Relaxed crystal structures

RbLa2CuS4 (Cmcm), relaxed in r2SCAN:
{"group": "Cmcm", "cell": {"a": 4.168, "b": 14.367, "c": 14.184}, "sites": [["Rb", "4c", 0, 0.104, 0.25], ["La", "8f", 0, 0.3654, 0.0605], ["Cu", "4c", 0, 0.8329, 0.25], ["S", "4a", 0, 0, 0], ["S", "4c", 0, 0.421, 0.25], ["S", "8f", 0, 0.2597, 0.6146]]}

RbCuMnS2 (Cmme), relaxed in r2SCAN:
{"group": "Cmme", "cell": {"a": 5.649, "b": 13.624, "c": 5.557}, "sites": [["Rb", "4g", 0, 0.25, 0.7567], ["Cu", "4a", 0.25, 0, 0], ["Mn", "4b", 0.25, 0, 0.5], ["S", "8m", 0, 0.0986, 0.2509]]}
